Relaxed structures from a DFT study of ScCp adsorbed on Sc/Si-terminated ScSi(010) (axes c < a < b)

They can include metastable forms and reference structures, such as a clean host or a free molecule. Learned potentials proposed many of the starting structures, and made any amorphous part.

A slab (C5H5Sc33Si32), relaxed in rev-vdW-DF2 with the first 32 atoms held:
75
Lattice="10.8048 0 0 -0.896 10.7675 0 0 0 25" pbc="T T F"
Sc 0.619 0.673 6
Sc 6.022 0.673 6
Sc 3.096 3.365 6
Sc 8.499 3.365 6
Sc 0.171 6.057 6
Sc 5.574 6.057 6
Sc 2.648 8.749 6
Sc 8.051 8.749 6
Si 3.321 0.673 6.562
Si 8.723 0.673 6.562
Si 0.395 3.365 6.562
Si 5.798 3.365 6.562
Si 2.873 6.057 6.562
Si 8.275 6.057 6.562
Si -0.053 8.749 6.562
Si 5.35 8.749 6.562
Si 4.559 2.019 8.182
Si 9.961 2.019 8.182
Si 1.634 4.711 8.182
Si 7.036 4.711 8.182
Si 4.111 7.403 8.182
Si 9.514 7.403 8.182
Si 1.186 10.095 8.182
Si 6.588 10.095 8.182
Sc 1.858 2.019 8.744
Sc 7.26 2.019 8.744
Sc 4.335 4.711 8.744
Sc 9.738 4.711 8.744
Sc 1.41 7.403 8.744
Sc 6.812 7.403 8.744
Sc 3.887 10.095 8.744
Sc 9.289 10.095 8.744
Sc 4.558 2.019 10.933
Sc 9.956 2.008 10.935
Sc 1.638 4.706 10.932
Sc 7.034 4.715 10.943
Sc 4.12 7.408 10.935
Sc 9.516 7.399 10.944
Sc 1.18 10.094 10.944
Sc 6.582 10.099 10.93
Si 1.851 2.016 11.503
Si 7.262 2.026 11.493
Si 4.336 4.717 11.503
Si 9.737 4.696 11.491
Si 1.423 7.402 11.492
Si 6.81 7.406 11.505
Si 3.88 10.091 11.493
Si 9.285 10.095 11.505
Si 3.112 3.349 13.121
Si 0.181 6.045 13.082
Si 0.616 0.678 13.167
Si 6.02 0.673 13.153
Si 8.499 3.359 13.164
Si 5.565 6.059 13.167
Si 2.653 8.746 13.164
Si 8.042 8.756 13.151
Sc 3.321 0.668 13.578
Sc 8.718 0.673 13.579
Sc 0.402 3.397 13.645
Sc 5.802 3.364 13.578
Sc 2.838 6.045 13.648
Sc 8.298 6.07 13.627
Sc -0.065 8.722 13.628
Sc 5.348 8.753 13.58
H 1.446 3.074 15.641
H 3.236 5.033 15.662
Sc 0.084 6.126 15.676
C 1.262 4.051 16.129
C 2.243 5.12 16.144
C 0.394 4.255 17.246
C 1.95 5.95 17.269
H 10.352 3.625 17.51
H 2.501 6.844 17.555
C 0.818 5.418 17.934
H 0.328 5.855 18.803

A slab (C5H5Sc33Si32), relaxed in rev-vdW-DF2 with the first 32 atoms held:
75
Lattice="10.8048 0 0 -0.896 10.7675 0 0 0 25" pbc="T T F"
Sc 0.619 0.673 6
Sc 6.022 0.673 6
Sc 3.096 3.365 6
Sc 8.499 3.365 6
Sc 0.171 6.057 6
Sc 5.574 6.057 6
Sc 2.648 8.749 6
Sc 8.051 8.749 6
Si 3.321 0.673 6.562
Si 8.723 0.673 6.562
Si 0.395 3.365 6.562
Si 5.798 3.365 6.562
Si 2.873 6.057 6.562
Si 8.275 6.057 6.562
Si -0.053 8.749 6.562
Si 5.35 8.749 6.562
Si 4.559 2.019 8.182
Si 9.961 2.019 8.182
Si 1.634 4.711 8.182
Si 7.036 4.711 8.182
Si 4.111 7.403 8.182
Si 9.514 7.403 8.182
Si 1.186 10.095 8.182
Si 6.588 10.095 8.182
Sc 1.858 2.019 8.744
Sc 7.26 2.019 8.744
Sc 4.335 4.711 8.744
Sc 9.738 4.711 8.744
Sc 1.41 7.403 8.744
Sc 6.812 7.403 8.744
Sc 3.887 10.095 8.744
Sc 9.289 10.095 8.744
Sc 4.559 2.013 10.943
Sc 9.956 2.022 10.932
Sc 1.638 4.72 10.935
Sc 7.036 4.71 10.933
Sc 4.116 7.397 10.93
Sc 9.518 7.401 10.943
Sc 1.182 10.097 10.944
Sc 6.577 10.088 10.935
Si 1.856 2.032 11.492
Si 7.257 2.012 11.502
Si 4.331 4.703 11.493
Si 9.743 4.712 11.503
Si 1.413 7.4 11.505
Si 6.819 7.405 11.493
Si 3.888 10.091 11.505
Si 9.275 10.093 11.491
Si 0.606 0.682 13.083
Si 8.482 3.38 13.12
Si 6.026 0.67 13.167
Si 3.094 3.369 13.165
Si 0.174 6.048 13.167
Si 5.574 6.056 13.153
Si 2.656 8.74 13.151
Si 8.045 8.749 13.164
Sc 3.294 0.658 13.628
Sc 8.753 0.683 13.644
Sc 0.385 3.329 13.649
Sc 5.792 3.365 13.578
Sc 2.876 6.055 13.58
Sc 8.273 6.061 13.578
Sc 5.35 8.744 13.579
Sc -0.042 8.773 13.626
H 8.342 1.702 15.63
Sc 0.69 0.592 15.677
H 10.149 3.643 15.661
C 9.33 1.594 16.119
C 10.316 2.659 16.139
C 9.598 0.746 17.238
C 0.356 2.434 17.271
H 8.141 10.618 17.499
H 1.2 3.056 17.562
C -0.087 1.263 17.933
H 0.384 0.81 18.805

A slab (C5H5Sc33Si32, net moment 1.2 μB), relaxed in rev-vdW-DF2 with the first 32 atoms held:
75
Lattice="10.8048 0 0 -0.896 10.7675 0 0 0 25" pbc="T T F"
Sc 0.619 0.673 6
Sc 6.022 0.673 6
Sc 3.096 3.365 6
Sc 8.499 3.365 6
Sc 0.171 6.057 6
Sc 5.574 6.057 6
Sc 2.648 8.749 6
Sc 8.051 8.749 6
Si 3.321 0.673 6.562
Si 8.723 0.673 6.562
Si 0.395 3.365 6.562
Si 5.798 3.365 6.562
Si 2.873 6.057 6.562
Si 8.275 6.057 6.562
Si -0.053 8.749 6.562
Si 5.35 8.749 6.562
Si 4.559 2.019 8.182
Si 9.961 2.019 8.182
Si 1.634 4.711 8.182
Si 7.036 4.711 8.182
Si 4.111 7.403 8.182
Si 9.514 7.403 8.182
Si 1.186 10.095 8.182
Si 6.588 10.095 8.182
Sc 1.858 2.019 8.744
Sc 7.26 2.019 8.744
Sc 4.335 4.711 8.744
Sc 9.738 4.711 8.744
Sc 1.41 7.403 8.744
Sc 6.812 7.403 8.744
Sc 3.887 10.095 8.744
Sc 9.289 10.095 8.744
Sc 4.559 2.014 10.943
Sc 9.957 2.023 10.934
Sc 1.635 4.715 10.941
Sc 7.035 4.709 10.934
Sc 4.111 7.398 10.933
Sc 9.515 7.403 10.941
Sc 1.187 10.093 10.941
Sc 6.581 10.091 10.938
Si 1.86 2.025 11.484
Si 7.256 2.014 11.511
Si 4.333 4.705 11.492
Si 9.737 4.713 11.509
Si 1.408 7.401 11.509
Si 6.817 7.405 11.493
Si 3.889 10.093 11.506
Si 9.282 10.095 11.483
Si 0.611 0.674 13.095
Si 2.656 8.741 13.15
Si 8.049 8.744 13.146
Si 6.02 0.67 13.169
Si 3.098 3.364 13.158
Si 8.494 3.369 13.151
Si 0.17 6.06 13.169
Si 5.573 6.054 13.152
Sc 3.284 0.656 13.623
Sc 8.759 0.681 13.633
Sc 0.396 3.332 13.626
Sc 5.789 3.368 13.58
Sc 2.877 6.048 13.585
Sc 8.27 6.06 13.575
Sc 5.352 8.741 13.577
Sc -0.039 8.791 13.631
Sc 0.522 0.762 15.707
H 7.971 0.735 15.796
C 8.924 0.636 16.347
H 8.349 9.185 16.386
C 8.611 10.169 16.769
C 9.509 1.682 17.127
H 9.255 2.737 17.058
C 9.57 10.459 17.766
C 10.459 1.098 17.995
H -0.606 9.729 18.273
H 0.282 1.633 18.705

A slab (C5H5Sc33Si32), relaxed in rev-vdW-DF2 with the first 32 atoms held:
75
Lattice="10.8048 0 0 -0.896 10.7675 0 0 0 25" pbc="T T F"
Sc 0.619 0.673 6
Sc 6.022 0.673 6
Sc 3.096 3.365 6
Sc 8.499 3.365 6
Sc 0.171 6.057 6
Sc 5.574 6.057 6
Sc 2.648 8.749 6
Sc 8.051 8.749 6
Si 3.321 0.673 6.562
Si 8.723 0.673 6.562
Si 0.395 3.365 6.562
Si 5.798 3.365 6.562
Si 2.873 6.057 6.562
Si 8.275 6.057 6.562
Si -0.053 8.749 6.562
Si 5.35 8.749 6.562
Si 4.559 2.019 8.182
Si 9.961 2.019 8.182
Si 1.634 4.711 8.182
Si 7.036 4.711 8.182
Si 4.111 7.403 8.182
Si 9.514 7.403 8.182
Si 1.186 10.095 8.182
Si 6.588 10.095 8.182
Sc 1.858 2.019 8.744
Sc 7.26 2.019 8.744
Sc 4.335 4.711 8.744
Sc 9.738 4.711 8.744
Sc 1.41 7.403 8.744
Sc 6.812 7.403 8.744
Sc 3.887 10.095 8.744
Sc 9.289 10.095 8.744
Sc 4.562 2.013 10.932
Sc 9.959 2.023 10.943
Sc 1.636 4.707 10.944
Sc 7.045 4.715 10.935
Sc 4.105 7.401 10.944
Sc 9.507 7.406 10.93
Sc 1.18 10.082 10.935
Sc 6.587 10.094 10.933
Si 1.857 2.004 11.49
Si 7.26 2.024 11.503
Si 4.348 4.709 11.492
Si 9.734 4.713 11.505
Si 1.405 7.402 11.505
Si 6.804 7.398 11.493
Si 3.88 10.09 11.502
Si 9.291 10.1 11.493
Si 6.037 0.656 13.12
Si 3.105 3.352 13.083
Si 0.619 0.667 13.164
Si 8.489 3.366 13.168
Si 0.162 6.063 13.151
Si 5.578 6.053 13.165
Si 8.049 8.748 13.153
Si 2.645 8.752 13.167
Sc 3.326 0.703 13.643
Sc 8.726 0.671 13.578
Sc 0.417 3.377 13.626
Sc 5.762 3.351 13.65
Sc 2.859 6.028 13.628
Sc 8.272 6.06 13.58
Sc -0.059 8.748 13.579
Sc 5.349 8.742 13.578
H 4.368 0.372 15.631
H 6.154 2.334 15.668
Sc 3.005 3.426 15.677
C 4.178 1.348 16.121
C 5.16 2.417 16.147
C 3.305 1.546 17.236
C 4.862 3.24 17.277
H 2.457 0.914 17.492
H 5.412 4.131 17.572
C 3.727 2.703 17.934
H 3.234 3.135 18.804

A slab (C5H5Sc33Si32, net moment 1.2 μB), relaxed in rev-vdW-DF2 with the first 32 atoms held:
75
Lattice="10.8048 0 0 -0.896 10.7675 0 0 0 25" pbc="T T F"
Sc 0.619 0.673 6
Sc 6.022 0.673 6
Sc 3.096 3.365 6
Sc 8.499 3.365 6
Sc 0.171 6.057 6
Sc 5.574 6.057 6
Sc 2.648 8.749 6
Sc 8.051 8.749 6
Si 3.321 0.673 6.562
Si 8.723 0.673 6.562
Si 0.395 3.365 6.562
Si 5.798 3.365 6.562
Si 2.873 6.057 6.562
Si 8.275 6.057 6.562
Si -0.053 8.749 6.562
Si 5.35 8.749 6.562
Si 4.559 2.019 8.182
Si 9.961 2.019 8.182
Si 1.634 4.711 8.182
Si 7.036 4.711 8.182
Si 4.111 7.403 8.182
Si 9.514 7.403 8.182
Si 1.186 10.095 8.182
Si 6.588 10.095 8.182
Sc 1.858 2.019 8.744
Sc 7.26 2.019 8.744
Sc 4.335 4.711 8.744
Sc 9.738 4.711 8.744
Sc 1.41 7.403 8.744
Sc 6.812 7.403 8.744
Sc 3.887 10.095 8.744
Sc 9.289 10.095 8.744
Sc 4.557 2.017 10.934
Sc 9.958 2.011 10.938
Sc 1.639 4.706 10.933
Sc 7.037 4.713 10.941
Sc 4.115 7.403 10.941
Sc 9.512 7.403 10.941
Sc 1.181 10.093 10.943
Sc 6.584 10.094 10.933
Si 1.852 2.014 11.511
Si 7.262 2.023 11.493
Si 4.338 4.71 11.508
Si 9.738 4.703 11.484
Si 1.416 7.405 11.484
Si 6.811 7.4 11.509
Si 3.881 10.092 11.492
Si 9.287 10.096 11.506
Si 8.493 3.363 13.147
Si 0.174 6.049 13.095
Si 8.042 8.755 13.15
Si 0.616 0.671 13.168
Si 6.019 0.672 13.153
Si 3.1 3.36 13.151
Si 5.578 6.056 13.169
Si 2.647 8.749 13.158
Sc 3.323 0.664 13.58
Sc 8.715 0.674 13.577
Sc 0.399 3.401 13.629
Sc 5.801 3.36 13.576
Sc 2.841 6.054 13.626
Sc 8.316 6.073 13.632
Sc -0.066 8.71 13.623
Sc 5.341 8.752 13.585
Sc 0.281 5.969 15.707
H 0.289 2.612 15.779
C 0.225 3.565 16.337
H 8.815 3.87 16.502
C 9.817 4.138 16.831
H 2.36 3.902 16.932
C 1.309 4.149 17.062
C 10.157 5.085 17.823
C 0.77 5.09 17.968
H 9.454 5.706 18.376
H 1.341 5.718 18.649
